Relaxed structures: Pm-3m ErMg(100) on Cmc21 Bi2GeO5(100)

2 cells of ErMg(100) on 1 of Bi2GeO5(100), with [01-1] along [001]; the film is strained by +3.4% and +1.0% in the plane and −2.5% along its normal. The learned potential PET-MAD placed the film on the substrate, for up to three pairs of terminations. DFT then relaxed up to 6 Å on each side of the interface, with the rest of the substrate held and the rest of the film rigid, and the same atoms of each slab alone.

The interface (12 Bi, 8 Er, 6 Ge, 8 Mg and 30 O atoms), relaxed in r2SCAN+rVV10:
64
Lattice="5.356 0 0 0 5.4836 0 0 0 50.4" pbc="T T F"
O 4.488 0.635 6.529
O 1.809 4.865 6.527
Bi 2.648 1.027 7.421
Bi 5.326 4.469 7.416
O 0.733 0.476 8.908
O 3.412 5.013 8.906
O 3.947 2.351 9.74
O 1.27 3.139 9.738
Ge 0.226 1.696 10.027
Ge 2.904 3.795 10.025
O 0.362 1.156 11.674
O 3.04 4.335 11.672
Bi 2.695 1.226 12.672
Bi 0.017 4.258 12.672
O 4.139 0.052 13.942
O 1.461 5.431 13.942
O 1.461 2.69 13.971
O 4.139 2.794 13.971
Bi 0.017 1.516 15.241
Bi 2.695 3.968 15.241
O 3.13 1.806 16.354
O 0.452 3.678 16.354
O 1.132 0.492 17.874
Ge 2.844 1.027 17.874
Ge 0.166 4.457 17.874
O 3.81 4.992 17.874
O 3.13 1.806 19.394
O 0.452 3.678 19.394
Bi 0.017 1.516 20.508
Bi 2.695 3.968 20.508
O 4.139 0.052 21.807
O 1.461 2.69 21.778
O 4.139 2.794 21.778
O 1.461 5.431 21.807
Bi 2.695 1.226 23.077
Bi 0.017 4.258 23.077
O 0.76 0.621 24.483
O 3.438 4.862 24.479
O 4.046 2.314 25.289
O 1.368 3.17 25.289
Ge 0.325 1.767 25.673
Ge 3.002 3.718 25.672
O 0.408 1.62 27.428
O 3.086 3.869 27.426
Bi 2.742 1.482 28.252
Bi 0.063 4.009 28.25
O 4.188 0.037 29.516
O 1.51 5.454 29.516
Er 0.191 1.363 30.393
Er 2.869 4.128 30.394
Mg 2.864 1.39 32.604
Mg 0.186 4.103 32.604
Er 0.185 1.366 34.337
Er 2.863 4.127 34.337
Mg 2.863 1.376 36.12
Mg 0.185 4.118 36.12
Er 0.185 1.376 37.948
Er 2.863 4.118 37.948
Mg 2.864 1.376 39.794
Mg 0.186 4.118 39.794
Er 0.185 1.374 41.683
Er 2.863 4.116 41.683
Mg 2.865 1.373 43.607
Mg 0.187 4.115 43.607

The strained slab of Pm-3m ErMg(100) alone (8 Er and 8 Mg atoms), relaxed in r2SCAN+rVV10:
16
Lattice="5.356 0 0 0 5.4836 0 0 0 26.88" pbc="T T F"
Er 0.179 1.381 7.061
Er 2.857 4.122 7.061
Mg 2.857 1.381 8.817
Mg 0.179 4.122 8.817
Er 0.179 1.381 10.632
Er 2.857 4.122 10.632
Mg 2.857 1.381 12.481
Mg 0.179 4.122 12.481
Er 0.179 1.381 14.308
Er 2.857 4.122 14.308
Mg 2.858 1.381 16.154
Mg 0.18 4.123 16.154
Er 0.179 1.379 18.043
Er 2.857 4.121 18.043
Mg 2.86 1.378 19.968
Mg 0.181 4.12 19.968
